Relaxed crystal structures

PtSn4 (Ccce), relaxed in PBEsol:
{"group": "Ccce", "origin": 2, "cell": {"a": 6.426, "b": 11.412, "c": 6.401}, "sites": [["Pt", "4a", 0, 0.25, 0.25], ["Sn", "16i", 0.1661, 0.1238, 0.5835]]}

RuSn4 (Ccce), relaxed in PBEsol:
{"group": "Ccce", "origin": 2, "cell": {"a": 6.26, "b": 11.75, "c": 6.182}, "sites": [["Ru", "4a", 0, 0.25, 0.25], ["Sn", "16i", 0.1846, 0.1222, 0.5672]]}
